Relaxed structures from a DFT study of the Frank partial of interstitial type in AlP (F-43m)

They can include metastable forms and reference structures, such as a clean host or a free molecule. Learned potentials proposed many of the starting structures, and made any amorphous part.

A clean dipole's atoms and cell (156 Al and 156 P atoms), relaxed in r2SCAN:
312
Lattice="20.178 -20.4505 -0.0456 20.2817 20.4505 -0.3367 0 0 7.7474" pbc="T T T"
Al 25.971 6.793 -0.275
P 25.999 9.205 -0.297
Al 21.444 9.821 -0.267
Al 28.141 10.335 -0.335
Al 23.691 13.001 -0.306
P 23.67 15.351 -0.32
Al 25.77 -12.484 -0.154
P 25.779 -10.123 -0.16
Al 28.09 -9.624 -0.193
P 28.066 -7.229 -0.18
Al 30.355 -6.677 -0.168
Al 23.589 -6.026 -0.153
P 19.091 -0.375 -0.17
P 21.427 2.754 -0.19
P 28.331 2.773 -0.214
Al 23.714 3.53 -0.197
P 23.727 5.924 -0.24
P 16.857 5.98 -0.2
Al 19.145 6.691 -0.218
P 19.181 9.063 -0.242
P 12.376 9.526 -0.164
Al 14.673 10.073 -0.211
P 23.466 -13.019 -0.128
Al 21.272 -9.069 -0.135
P 14.504 -6.806 -0.08
P 21.3 -6.704 -0.139
Al 16.744 -5.927 -0.112
P 30.352 -4.27 -0.106
P 23.63 -3.638 -0.147
P 16.776 -3.541 -0.13
Al 25.925 -2.956 -0.144
Al 19.052 -2.757 -0.144
P 25.913 -0.518 -0.073
Al 21.374 0.369 -0.149
P 12.289 -10.248 -0.032
P 7.937 -7.729 0.008
Al 10.051 -6.519 0.005
Al 5.574 -4.211 0.033
Al 3.227 -1.154 0.024
Al 28.18 0.226 0.032
P 3.124 1.177 -0.029
P 10.122 -4.092 0.067
P 5.432 -1.903 0.109
Al 31.879 1.591 1.146
Al 34.086 -1.089 1.439
P 34.152 1.211 1.391
P 36.245 -1.933 1.492
Al 10.942 0.302 1.458
Al 38.261 2.014 1.459
Al 33.735 4.899 1.51
P 33.788 -4.807 1.612
Al 36.088 -4.259 1.576
P 31.594 3.852 1.553
Al 29.215 7.292 1.585
P 29.292 9.685 1.597
Al 24.842 9.935 1.643
P 24.875 12.319 1.629
Al 20.324 12.951 1.644
Al 27.058 13.341 1.617
P 20.321 15.307 1.614
Al 22.535 16.108 1.611
Al 20.291 19.274 1.57
P 29.177 -10.544 1.738
P 24.877 2.737 1.746
P 17.972 2.8 1.747
P 11.002 2.945 1.71
Al 20.265 3.537 1.745
Al 27.147 3.58 1.715
Al 13.327 3.68 1.738
P 20.302 5.916 1.718
P 27.132 6.033 1.661
Al 22.573 6.693 1.696
Al 15.716 6.796 1.736
P 22.603 9.074 1.669
P 15.757 9.185 1.724
Al 18.044 9.851 1.694
P 18.071 12.213 1.666
Al 13.587 13.298 1.704
P 20.13 -19.279 1.822
P 17.902 -16.084 1.826
Al 20.107 -15.293 1.822
P 26.867 -13.333 1.782
P 20.115 -12.944 1.824
Al 15.613 -12.274 1.849
Al 22.364 -12.217 1.805
P 22.387 -9.868 1.801
Al 24.68 -9.259 1.777
Al 17.866 -9.061 1.828
P 31.446 -7.605 1.756
P 24.69 -6.885 1.78
P 17.894 -6.69 1.821
Al 26.987 -6.301 1.763
Al 20.163 -5.918 1.8
P 26.998 -3.892 1.786
P 13.376 -3.64 1.842
P 20.204 -3.543 1.792
Al 15.628 -2.754 1.807
Al 22.493 -2.818 1.791
P 15.69 -0.358 1.756
P 22.52 -0.429 1.798
Al 24.793 0.33 1.841
Al 17.953 0.414 1.768
P 6.37 1.211 1.845
P 13.418 6.128 1.753
Al 9.023 7.511 1.768
Al 11.29 10.451 1.779
P 13.414 -13.213 1.878
P 15.628 -9.909 1.854
Al 11.131 -9.585 1.905
P 11.207 -7.187 1.929
Al 13.356 -6.063 1.862
Al 29.287 -3.298 1.861
P 2.189 -1.99 1.934
Al 6.619 -1.044 1.932
Al 4.192 1.987 1.874
P 4.333 4.306 1.86
Al 6.648 4.772 1.858
P 6.826 -4.745 1.962
P 29.168 -0.86 2.022
Al 8.962 -3.581 2.067
P 8.996 -1.179 2.264
Al 31.174 -0.055 3.007
Al 35.123 1.997 3.344
P 32.876 -1.649 3.371
Al 37.281 -1.151 3.436
P 37.286 1.188 3.397
P 34.911 4.306 3.441
Al 32.686 -3.956 3.548
Al 30.334 4.247 3.509
P 30.366 6.654 3.512
Al 32.501 7.827 3.483
Al 28.141 10.33 3.542
P 23.672 15.359 3.548
P 19.278 18.468 3.516
P 12.244 -0.356 3.574
P 23.727 5.923 3.635
Al 25.971 6.791 3.599
P 19.182 9.065 3.63
P 25.999 9.203 3.578
Al 21.445 9.823 3.605
P 21.462 12.188 3.581
P 14.681 12.434 3.638
Al 16.969 13.031 3.602
Al 23.694 13.007 3.564
P 16.992 15.374 3.562
Al 19.231 16.112 3.55
Al 21.155 -18.449 3.738
Al 23.412 -15.349 3.74
P 23.465 -13.017 3.735
Al 25.766 -12.468 3.71
P 25.778 -10.113 3.71
Al 28.091 -9.622 3.683
Al 21.273 -9.069 3.741
P 28.067 -7.227 3.695
P 21.3 -6.704 3.736
Al 30.356 -6.675 3.707
Al 23.589 -6.028 3.721
P 23.63 -3.638 3.727
P 16.779 -3.545 3.741
Al 25.925 -2.956 3.73
Al 19.054 -2.759 3.728
P 19.1 -0.377 3.709
Al 14.496 0.438 3.659
Al 21.379 0.37 3.728
P 21.427 2.754 3.687
P 28.33 2.773 3.659
P 14.507 2.865 3.671
Al 23.714 3.53 3.679
Al 16.802 3.594 3.676
Al 10.091 4.117 3.657
P 16.859 5.983 3.671
P 10.096 6.544 3.689
Al 19.146 6.693 3.652
Al 12.379 7.117 3.69
P 12.372 9.518 3.706
Al 14.67 10.07 3.661
P 21.187 -16.096 3.754
Al 16.816 -15.309 3.768
P 16.773 -12.967 3.784
Al 19.002 -12.167 3.764
P 12.282 -10.241 3.838
P 19.01 -9.811 3.763
Al 14.465 -9.208 3.793
P 14.508 -6.816 3.787
Al 16.746 -5.93 3.76
P 30.353 -4.269 3.768
Al 12.251 -2.814 3.779
P 5.491 -1.873 3.823
Al 3.264 -1.158 3.831
P 25.913 -0.517 3.8
P 3.131 1.173 3.781
P 7.741 3.925 3.798
P 7.939 -7.738 3.889
Al 10.066 -6.556 3.889
Al 5.573 -4.192 3.877
Al 28.182 0.226 3.905
Al 7.376 1.63 3.887
P 10.165 -4.155 3.963
P 9.054 -0.111 4.185
Al 31.867 1.59 5.019
Al 34.075 -1.09 5.314
P 34.138 1.21 5.266
Al 38.295 2.009 5.332
P 36.23 -1.936 5.368
P 31.591 3.853 5.426
Al 33.732 4.901 5.382
Al 20.345 19.277 5.437
P 33.784 -4.81 5.485
Al 36.084 -4.263 5.45
Al 11.126 0.649 5.492
P 27.133 6.032 5.536
Al 29.216 7.289 5.461
P 22.598 9.071 5.543
P 29.294 9.681 5.473
Al 24.838 9.931 5.515
P 18.082 12.227 5.539
P 24.865 12.314 5.502
Al 20.335 12.961 5.518
Al 27.042 13.336 5.487
P 20.336 15.317 5.488
Al 22.553 16.12 5.485
P 26.855 -13.317 5.64
P 29.176 -10.554 5.611
P 31.444 -7.611 5.629
Al 26.987 -6.3 5.637
P 15.668 -0.361 5.604
Al 17.937 0.412 5.631
P 24.878 2.737 5.62
P 17.959 2.798 5.621
P 11.135 3.133 5.582
Al 20.257 3.534 5.618
Al 27.149 3.58 5.589
Al 13.419 3.778 5.61
P 20.296 5.913 5.591
P 13.461 6.196 5.629
Al 22.569 6.69 5.57
Al 15.747 6.832 5.609
Al 9.019 7.496 5.641
P 15.775 9.213 5.597
Al 18.058 9.867 5.567
Al 13.584 13.294 5.578
P 20.18 -19.272 5.694
P 17.911 -16.088 5.7
Al 20.115 -15.296 5.696
P 13.411 -13.21 5.75
P 20.119 -12.947 5.698
Al 15.61 -12.271 5.723
Al 22.37 -12.225 5.679
P 15.625 -9.905 5.729
P 22.388 -9.874 5.675
Al 24.681 -9.262 5.654
Al 17.865 -9.06 5.702
P 24.691 -6.888 5.655
P 17.893 -6.689 5.696
Al 13.362 -6.078 5.725
Al 20.162 -5.917 5.675
P 26.998 -3.891 5.659
P 13.395 -3.662 5.691
P 20.202 -3.543 5.667
Al 29.287 -3.297 5.735
Al 15.633 -2.758 5.677
Al 22.492 -2.818 5.665
P 22.522 -0.43 5.674
Al 24.794 0.33 5.716
Al 4.016 2.031 5.748
P 4.302 4.332 5.729
Al 6.623 4.795 5.701
Al 11.288 10.445 5.651
Al 11.134 -9.593 5.788
P 11.214 -7.201 5.819
P 6.781 -4.75 5.827
P 2.267 -1.972 5.795
P 6.117 1.198 5.763
Al 8.912 -3.625 5.88
Al 6.231 -1.074 5.867
P 29.169 -0.86 5.897
P 8.556 -1.233 5.992
Al 31.172 -0.056 6.889
P 32.874 -1.649 7.25
P 9.331 0.461 7.173
Al 35.124 1.998 7.208
Al 37.287 -1.151 7.298
P 37.288 1.188 7.257
P 34.91 4.307 7.312
Al 32.686 -3.957 7.423
P 12.342 -0.454 7.429
Al 30.335 4.246 7.384
P 30.367 6.652 7.387
Al 32.503 7.822 7.359
P 16.993 15.375 7.434
Al 19.232 16.114 7.419
P 19.286 18.469 7.366
P 21.46 12.185 7.457
P 14.683 12.437 7.513
Al 16.971 13.033 7.476
P 21.189 -16.094 7.636
Al 23.416 -15.351 7.632
Al 16.815 -15.31 7.637
Al 19.002 -12.168 7.635
P 19.01 -9.812 7.635
Al 12.274 -2.873 7.625
Al 14.548 0.419 7.555
Al 7.409 1.749 7.578
P 14.503 2.852 7.554
Al 16.798 3.591 7.56
P 7.728 4.026 7.631
Al 10.09 4.13 7.552
P 10.107 6.556 7.574
Al 12.386 7.127 7.572
Al 21.15 -18.447 7.653
P 16.774 -12.968 7.654
Al 14.465 -9.202 7.671

A clean dipole's atoms and cell (156 Al and 156 P atoms), relaxed in r2SCAN:
312
Lattice="20.1535 -20.5244 -0.0225 20.2004 20.5244 -0.0546 0 0 7.7474" pbc="T T T"
Al 25.971 -12.452 -0.015
P 25.976 -10.092 0.011
P 19.243 -9.863 -0.019
Al 28.274 -9.554 0.03
Al 21.492 -9.094 -0.003
P 28.262 -7.17 0.046
P 14.753 -6.908 -0.008
P 21.51 -6.722 0.026
Al 16.97 -5.982 0.014
Al 23.787 -6.012 0.041
P 16.99 -3.585 0.049
P 28.519 2.775 0.035
Al 23.888 3.539 0.05
P 23.895 5.932 0.001
P 17.027 5.997 0.042
Al 19.319 6.714 0.02
Al 26.143 6.793 -0.033
P 19.367 9.09 -0.012
Al 21.63 9.852 -0.038
Al 14.896 10.154 0.018
P 14.912 12.516 -0.012
Al 30.559 -6.644 0.072
P 30.564 -4.241 0.136
P 23.824 -3.623 0.071
Al 12.421 -3.019 0.104
Al 26.119 -2.93 0.09
Al 19.255 -2.775 0.06
P 19.283 -0.387 0.1
Al 14.639 0.402 0.128
Al 21.561 0.375 0.102
P 14.65 2.85 0.101
P 21.596 2.761 0.061
Al 16.962 3.598 0.072
P 10.297 6.8 0.118
Al 12.597 7.232 0.077
P 12.6 9.63 0.062
P 26.104 -0.497 0.171
Al 10.233 4.424 0.195
P 12.396 -0.547 0.323
Al 28.38 0.239 0.281
Al 32.129 1.579 1.394
P 9.116 -1.439 1.569
P 34.403 1.205 1.64
P 36.481 -1.933 1.731
Al 6.836 -1.066 1.726
Al 34.321 -1.093 1.68
P 6.906 1.249 1.691
P 20.517 -19.354 1.794
Al 18.352 -18.521 1.773
P 18.201 -16.168 1.829
Al 20.398 -15.362 1.844
P 2.613 -1.988 1.824
Al 4.697 1.995 1.776
P 31.802 3.832 1.807
Al 33.947 4.872 1.773
Al 29.397 7.264 1.834
P 29.465 9.65 1.834
P 25.033 12.313 1.844
Al 27.211 13.306 1.827
P 20.558 15.37 1.824
Al 22.776 16.178 1.806
Al 16.155 16.266 1.84
Al 20.617 19.341 1.774
P 13.683 -13.316 1.866
P 27.051 -13.272 1.934
P 20.366 -13.006 1.883
Al 15.873 -12.359 1.877
Al 22.602 -12.255 1.899
P 15.874 -9.99 1.906
P 22.606 -9.896 1.93
Al 11.394 -9.721 1.874
Al 24.881 -9.237 1.947
Al 18.099 -9.115 1.92
P 11.47 -7.338 1.859
Al 13.602 -6.204 1.935
P 7.024 -4.875 1.861
P 34.005 -4.797 1.854
Al 9.132 -3.75 1.875
P 4.588 4.328 1.88
Al 6.849 4.91 1.931
P 27.303 6.028 1.905
Al 22.74 6.703 1.936
P 22.771 9.083 1.9
Al 18.252 9.905 1.924
Al 25.009 9.935 1.873
P 18.29 12.27 1.888
Al 20.542 13.011 1.862
Al 13.822 13.385 1.925
P 29.359 -10.425 1.978
P 31.653 -7.571 1.998
P 24.89 -6.864 1.974
P 18.115 -6.735 1.952
Al 27.182 -6.26 1.988
Al 20.373 -5.938 1.965
P 27.199 -3.857 2.019
P 13.638 -3.788 1.976
P 20.4 -3.557 1.998
Al 15.84 -2.806 1.987
Al 22.684 -2.811 2.011
P 15.843 -0.388 2.04
P 22.703 -0.422 2.047
Al 18.114 0.405 2.025
P 25.054 2.748 1.993
P 18.125 2.798 2.009
Al 20.427 3.544 1.994
Al 27.332 3.582 1.964
Al 13.523 3.765 2.032
P 20.466 5.925 1.959
P 13.621 6.209 2.006
Al 15.918 6.854 1.98
Al 9.2 7.737 2.008
P 15.966 9.245 1.954
Al 11.514 10.563 2.003
Al 29.494 -3.272 2.103
Al 24.979 0.343 2.088
P 11.216 3.091 2.065
P 29.379 -0.838 2.274
Al 11.345 0.448 2.346
Al 31.401 -0.056 3.256
P 9.313 -0.313 3.432
P 33.111 -1.644 3.614
Al 35.386 1.983 3.593
Al 21.569 -18.528 3.709
P 10.423 -4.338 3.748
P 5.889 -1.867 3.73
Al 37.535 -1.156 3.669
P 3.597 1.182 3.694
P 37.557 1.184 3.651
P 35.128 4.287 3.703
P 23.88 15.407 3.749
P 19.556 18.538 3.705
P 21.468 -16.168 3.779
Al 17.11 -15.394 3.768
Al 23.678 -15.403 3.798
P 23.693 -13.058 3.834
P 17.038 -13.05 3.809
Al 19.254 -12.227 3.823
P 12.542 -10.358 3.819
Al 14.71 -9.299 3.847
P 8.189 -7.849 3.814
Al 10.328 -6.714 3.801
Al 5.857 -4.203 3.782
Al 32.904 -3.946 3.792
Al 3.66 -1.159 3.759
Al 7.938 1.658 3.808
P 7.943 4.021 3.825
Al 30.54 4.224 3.763
P 30.548 6.626 3.763
Al 26.142 6.79 3.841
Al 32.688 7.787 3.751
P 26.167 9.198 3.809
Al 21.632 9.856 3.836
Al 28.316 10.301 3.776
P 21.659 12.225 3.801
Al 23.888 13.048 3.78
Al 17.198 13.101 3.823
P 17.233 15.444 3.778
Al 19.473 16.182 3.759
Al 25.962 -12.426 3.858
P 25.973 -10.074 3.888
P 19.245 -9.864 3.853
Al 28.275 -9.551 3.921
Al 21.494 -9.095 3.869
P 28.263 -7.168 3.928
P 14.744 -6.901 3.882
P 21.512 -6.723 3.899
Al 30.56 -6.643 3.947
Al 16.964 -5.978 3.89
Al 23.79 -6.015 3.914
P 16.977 -3.58 3.93
P 23.827 -3.625 3.944
Al 12.496 -3.031 3.9
Al 19.246 -2.773 3.937
P 21.593 2.76 3.934
P 28.519 2.776 3.909
Al 23.886 3.538 3.924
Al 16.967 3.607 3.947
Al 10.236 4.407 3.885
P 23.894 5.93 3.875
P 17.032 6.002 3.919
Al 19.323 6.717 3.895
P 10.284 6.784 3.91
Al 12.587 7.226 3.934
P 19.37 9.093 3.862
P 12.596 9.624 3.934
Al 14.892 10.149 3.89
P 14.91 12.513 3.86
P 30.564 -4.239 4.011
Al 26.12 -2.93 3.962
P 26.107 -0.497 4.044
P 19.26 -0.384 3.97
Al 14.76 0.407 4.021
Al 21.547 0.374 3.974
P 14.661 2.855 3.967
P 12.6 -0.571 4.098
Al 28.382 0.239 4.155
Al 32.121 1.579 5.267
P 9.275 -1.376 5.42
P 34.395 1.204 5.516
Al 18.376 -18.519 5.64
Al 9.207 -3.763 5.636
P 36.483 -1.934 5.609
Al 34.322 -1.094 5.556
Al 33.947 4.871 5.645
Al 20.601 19.351 5.638
P 20.554 -19.343 5.656
P 18.2 -16.168 5.703
Al 20.396 -15.364 5.719
P 13.684 -13.318 5.736
Al 15.875 -12.363 5.749
P 7.057 -4.836 5.711
P 34.004 -4.8 5.728
P 2.585 -1.984 5.678
Al 6.903 -1.073 5.694
P 6.652 1.189 5.679
Al 4.506 1.989 5.683
P 31.801 3.833 5.68
P 4.601 4.323 5.749
Al 6.877 4.909 5.74
Al 29.397 7.263 5.71
P 29.466 9.649 5.712
Al 25.014 9.942 5.745
P 25.046 12.325 5.715
Al 20.541 13.01 5.736
Al 27.226 13.329 5.69
P 20.556 15.369 5.699
Al 22.77 16.18 5.682
Al 16.154 16.265 5.714
P 27.052 -13.277 5.782
P 20.366 -13.008 5.757
Al 22.601 -12.254 5.773
P 15.878 -9.996 5.776
P 22.604 -9.896 5.805
Al 11.393 -9.715 5.761
Al 24.878 -9.237 5.827
Al 18.101 -9.115 5.792
P 11.464 -7.329 5.76
P 18.118 -6.736 5.822
Al 13.586 -6.169 5.819
Al 20.375 -5.939 5.837
Al 27.332 3.582 5.838
P 20.468 5.927 5.833
P 27.303 6.028 5.779
Al 22.742 6.706 5.81
P 22.775 9.088 5.773
P 15.969 9.253 5.828
Al 18.254 9.908 5.798
P 18.29 12.272 5.762
Al 13.819 13.381 5.799
P 29.366 -10.478 5.851
P 31.649 -7.578 5.871
P 24.889 -6.863 5.851
Al 27.18 -6.253 5.863
P 27.198 -3.852 5.893
P 13.59 -3.734 5.884
P 20.403 -3.557 5.867
Al 15.823 -2.805 5.874
Al 22.686 -2.811 5.882
P 22.702 -0.421 5.916
Al 18.125 0.406 5.923
P 25.054 2.747 5.866
P 18.127 2.799 5.884
Al 20.429 3.546 5.869
P 11.18 3.605 5.934
Al 13.588 3.787 5.91
P 13.621 6.23 5.878
Al 15.92 6.866 5.853
Al 9.217 7.659 5.878
Al 11.511 10.555 5.876
Al 29.494 -3.271 5.977
P 15.86 -0.391 5.963
Al 24.979 0.342 5.959
P 9.957 1.781 5.95
P 29.378 -0.838 6.149
Al 11.253 -0.125 6.054
Al 31.4 -0.056 7.133
Al 7.987 1.913 7.427
P 33.108 -1.645 7.487
Al 37.542 -1.155 7.545
P 37.564 1.185 7.513
Al 35.391 1.984 7.46
Al 21.541 -18.525 7.619
Al 17.109 -15.393 7.643
P 5.814 -1.921 7.574
Al 3.613 -1.162 7.61
P 3.555 1.178 7.646
Al 30.54 4.222 7.637
P 35.127 4.288 7.577
P 30.549 6.622 7.637
Al 32.691 7.778 7.624
Al 28.313 10.31 7.648
P 23.882 15.395 7.617
Al 19.474 16.184 7.632
P 19.567 18.541 7.583
P 21.471 -16.165 7.653
Al 23.685 -15.403 7.664
P 23.695 -13.059 7.707
P 17.037 -13.049 7.684
Al 19.253 -12.226 7.696
P 12.551 -10.371 7.69
Al 14.715 -9.304 7.713
P 8.179 -7.836 7.688
Al 10.299 -6.664 7.681
P 10.326 -4.262 7.657
Al 5.87 -4.241 7.658
Al 32.903 -3.947 7.665
P 7.92 4.199 7.719
P 26.166 9.202 7.683
P 21.656 12.22 7.674
Al 23.886 13.04 7.651
Al 17.2 13.103 7.697
P 17.234 15.446 7.653

A clean dipole's atoms and cell (156 Al and 156 P atoms), relaxed in r2SCAN:
312
Lattice="20.1566 -20.5395 0.0848 20.2161 20.5395 -0.0939 0 0 7.7474" pbc="T T T"
P 12.536 -10.352 0.045
P 23.906 5.936 0.027
P 17.044 6.008 0.047
Al 19.334 6.722 0.032
Al 26.154 6.797 0.001
P 19.38 9.1 -0.009
P 26.18 9.205 -0.035
P 12.621 9.673 0.044
Al 21.642 9.857 -0.027
Al 14.919 10.185 0.007
P 14.927 12.546 -0.033
P 25.985 -10.107 0.073
P 19.253 -9.877 0.056
Al 28.279 -9.552 0.111
Al 14.72 -9.32 0.056
Al 21.499 -9.102 0.064
P 28.267 -7.169 0.12
P 14.759 -6.932 0.091
Al 10.354 -6.781 0.074
P 21.518 -6.73 0.093
Al 16.972 -5.987 0.092
Al 23.793 -6.014 0.105
P 10.469 -4.435 0.104
P 16.99 -3.591 0.12
P 23.832 -3.625 0.128
Al 26.123 -2.925 0.148
Al 19.253 -2.777 0.119
P 19.274 -0.386 0.142
Al 14.704 0.372 0.14
Al 21.554 0.374 0.145
P 21.6 2.762 0.09
P 28.529 2.784 0.076
P 14.675 2.852 0.109
Al 23.892 3.542 0.084
Al 16.982 3.602 0.085
Al 10.249 4.605 0.134
P 10.305 6.931 0.069
Al 12.628 7.281 0.062
Al 30.565 -6.639 0.15
P 30.568 -4.236 0.204
Al 12.52 -3.088 0.211
P 26.111 -0.492 0.217
P 12.53 -0.629 0.263
Al 28.385 0.246 0.329
P 8.945 -1.499 1.22
Al 11.083 1.108 1.183
P 6.709 1.207 1.415
Al 32.128 1.585 1.437
Al 6.677 -1.09 1.659
Al 34.32 -1.089 1.733
P 34.402 1.208 1.682
Al 4.557 2.002 1.666
Al 20.617 19.361 1.738
P 20.534 -19.363 1.846
Al 18.36 -18.535 1.845
P 2.596 -1.988 1.845
P 36.478 -1.932 1.783
P 31.812 3.84 1.849
P 4.588 4.331 1.823
Al 6.857 4.909 1.848
Al 33.96 4.878 1.814
P 20.568 15.386 1.81
Al 22.784 16.189 1.807
Al 16.158 16.283 1.807
P 18.209 -16.184 1.907
Al 20.406 -15.376 1.912
P 13.685 -13.326 1.948
P 7.037 -4.856 1.901
P 34.011 -4.792 1.927
Al 9.18 -3.776 1.93
P 27.317 6.036 1.941
Al 29.411 7.272 1.881
P 22.786 9.093 1.914
P 15.995 9.288 1.948
P 29.482 9.658 1.886
Al 18.278 9.932 1.926
Al 25.026 9.946 1.899
P 18.307 12.295 1.878
P 25.053 12.329 1.86
Al 20.559 13.027 1.863
Al 27.232 13.327 1.859
Al 13.828 13.404 1.903
P 27.059 -13.288 1.991
P 20.376 -13.021 1.953
Al 15.879 -12.376 1.957
Al 22.611 -12.27 1.958
P 15.884 -10.011 1.99
P 22.615 -9.91 1.996
Al 11.398 -9.728 2.008
Al 24.887 -9.244 2.009
Al 18.106 -9.124 1.994
P 11.474 -7.346 2.048
P 24.897 -6.87 2.037
P 18.124 -6.746 2.025
Al 13.621 -6.229 2.044
Al 20.379 -5.943 2.031
P 18.126 2.797 2.034
P 25.063 2.752 2.027
P 11.305 3.411 1.958
Al 20.429 3.545 2.022
Al 27.34 3.589 2.004
Al 13.627 3.864 2.03
P 20.477 5.93 1.974
P 13.676 6.292 1.997
Al 22.752 6.71 1.959
Al 15.965 6.904 1.983
Al 9.202 7.752 2.001
Al 11.52 10.585 1.984
P 29.366 -10.425 2.066
P 31.66 -7.565 2.078
Al 27.185 -6.253 2.056
P 27.204 -3.851 2.079
P 13.66 -3.831 2.118
P 20.407 -3.561 2.054
Al 15.844 -2.814 2.068
Al 22.689 -2.813 2.065
P 15.826 -0.395 2.106
P 22.71 -0.421 2.087
Al 24.983 0.346 2.131
Al 18.098 0.398 2.075
Al 29.499 -3.266 2.167
P 29.386 -0.832 2.325
P 9.68 0.008 2.673
Al 31.407 -0.046 3.31
Al 7.919 1.602 3.342
P 3.588 1.165 3.635
Al 35.387 1.991 3.63
P 19.53 18.549 3.649
P 33.116 -1.637 3.671
Al 37.519 -1.151 3.722
P 37.557 1.187 3.675
P 7.957 3.959 3.715
P 35.14 4.296 3.748
P 23.918 15.426 3.747
Al 19.471 16.193 3.735
Al 21.563 -18.548 3.779
P 21.478 -16.187 3.847
Al 17.11 -15.407 3.845
Al 5.896 -4.214 3.846
P 5.967 -1.873 3.77
Al 3.698 -1.175 3.76
Al 30.551 4.227 3.807
P 30.565 6.628 3.808
Al 32.712 7.776 3.803
P 26.184 9.214 3.838
Al 21.649 9.866 3.848
Al 28.332 10.33 3.818
P 21.679 12.239 3.803
P 14.914 12.53 3.841
Al 17.204 13.115 3.81
Al 23.911 13.062 3.795
P 17.232 15.458 3.75
Al 23.687 -15.419 3.856
P 17.044 -13.065 3.889
P 23.702 -13.073 3.897
Al 25.967 -12.431 3.911
Al 19.259 -12.237 3.892
P 12.564 -10.394 3.922
P 25.98 -10.079 3.95
P 19.251 -9.875 3.927
Al 14.729 -9.325 3.937
Al 21.5 -9.103 3.935
P 8.188 -7.824 3.897
Al 10.291 -6.596 3.942
Al 32.911 -3.938 3.862
P 28.528 2.781 3.95
Al 10.233 4.388 3.877
P 23.908 5.939 3.899
P 17.044 6.006 3.924
Al 19.335 6.723 3.909
P 10.296 6.772 3.91
Al 26.156 6.802 3.874
Al 12.603 7.246 3.927
P 19.386 9.103 3.865
P 12.6 9.643 3.919
Al 14.902 10.167 3.882
Al 28.277 -9.53 3.993
P 28.268 -7.153 3.997
P 14.769 -6.935 3.979
P 21.518 -6.731 3.965
Al 30.567 -6.634 4.024
Al 16.978 -5.989 3.968
Al 23.794 -6.019 3.978
P 10.314 -4.145 3.967
P 16.996 -3.592 4.001
P 23.831 -3.628 4.001
Al 12.499 -2.975 4.009
Al 26.122 -2.928 4.021
Al 19.256 -2.777 3.996
P 12.445 -0.611 3.993
P 19.276 -0.386 4.005
Al 21.556 0.374 4.013
P 14.643 2.845 3.98
P 21.604 2.763 3.961
Al 23.894 3.544 3.956
Al 16.955 3.597 3.967
P 30.571 -4.231 4.077
P 26.11 -0.494 4.091
Al 14.614 0.34 4.065
Al 28.384 0.244 4.202
Al 32.134 1.586 5.321
P 6.804 1.186 5.398
P 2.544 -1.997 5.64
Al 34.326 -1.089 5.614
P 34.409 1.209 5.561
Al 4.614 1.966 5.566
Al 6.893 4.898 5.647
Al 20.581 19.362 5.568
P 20.514 -19.364 5.703
Al 18.346 -18.532 5.708
P 36.487 -1.93 5.671
P 31.814 3.841 5.726
P 4.623 4.306 5.689
Al 33.962 4.876 5.696
Al 29.41 7.273 5.749
P 18.3 12.285 5.749
P 25.058 12.331 5.739
Al 20.552 13.02 5.732
Al 27.24 13.326 5.744
P 20.56 15.379 5.676
Al 22.775 16.185 5.665
Al 16.16 16.285 5.684
P 18.201 -16.181 5.778
Al 20.397 -15.375 5.782
P 13.687 -13.329 5.834
P 27.067 -13.296 5.822
P 20.372 -13.019 5.825
Al 15.882 -12.381 5.832
Al 22.606 -12.263 5.834
Al 11.396 -9.72 5.837
P 11.469 -7.334 5.842
P 7.053 -4.858 5.811
P 34.012 -4.792 5.801
Al 6.924 -1.068 5.792
P 20.483 5.933 5.848
P 27.316 6.036 5.813
Al 22.756 6.712 5.832
Al 9.214 7.723 5.829
P 22.789 9.095 5.788
P 15.981 9.268 5.82
P 29.481 9.661 5.75
Al 18.268 9.92 5.797
Al 25.028 9.948 5.772
Al 13.828 13.405 5.776
P 29.371 -10.445 5.92
P 15.889 -10.018 5.869
P 22.612 -9.905 5.871
Al 24.885 -9.242 5.891
Al 18.108 -9.126 5.87
P 24.896 -6.869 5.915
P 18.126 -6.747 5.902
Al 13.608 -6.194 5.91
Al 27.183 -6.25 5.934
Al 20.38 -5.944 5.905
P 20.41 -3.561 5.929
Al 15.828 -2.811 5.936
Al 22.69 -2.812 5.939
Al 18.129 0.403 5.946
P 18.139 2.801 5.899
P 25.061 2.752 5.901
Al 20.437 3.549 5.892
Al 27.339 3.589 5.877
Al 13.607 3.802 5.924
P 13.633 6.249 5.872
Al 15.938 6.879 5.854
Al 11.52 10.586 5.855
P 31.66 -7.565 5.951
Al 9.184 -3.767 6.013
P 13.615 -3.78 5.957
P 27.203 -3.849 5.955
Al 29.498 -3.267 6.041
P 15.875 -0.394 5.96
P 22.705 -0.42 5.961
Al 11.325 -0.343 6.005
Al 24.981 0.346 6.005
P 11.187 3.569 5.97
P 29.381 -0.833 6.198
P 10.279 1.666 6.645
P 9.144 -1.452 6.653
Al 31.401 -0.05 7.18
Al 7.952 1.94 7.259
P 5.652 -1.952 7.538
P 33.106 -1.64 7.542
P 3.524 1.182 7.493
Al 35.401 1.984 7.508
P 19.582 18.558 7.538
Al 21.52 -18.531 7.638
Al 3.495 -1.156 7.591
Al 37.555 -1.154 7.604
P 37.575 1.185 7.555
P 7.945 4.218 7.636
P 35.147 4.288 7.624
P 23.86 15.391 7.618
P 17.246 15.467 7.624
Al 19.488 16.201 7.611
P 21.476 -16.175 7.713
Al 17.113 -15.409 7.723
Al 23.694 -15.42 7.709
Al 5.819 -4.263 7.71
Al 32.907 -3.942 7.735
Al 30.55 4.235 7.681
P 30.562 6.638 7.68
Al 32.702 7.804 7.674
Al 28.331 10.305 7.694
P 21.661 12.225 7.676
Al 23.889 13.038 7.667
Al 17.216 13.125 7.683
P 17.046 -13.067 7.766
P 23.706 -13.076 7.762
Al 25.983 -12.469 7.78
Al 19.26 -12.24 7.768
P 8.19 -7.863 7.776
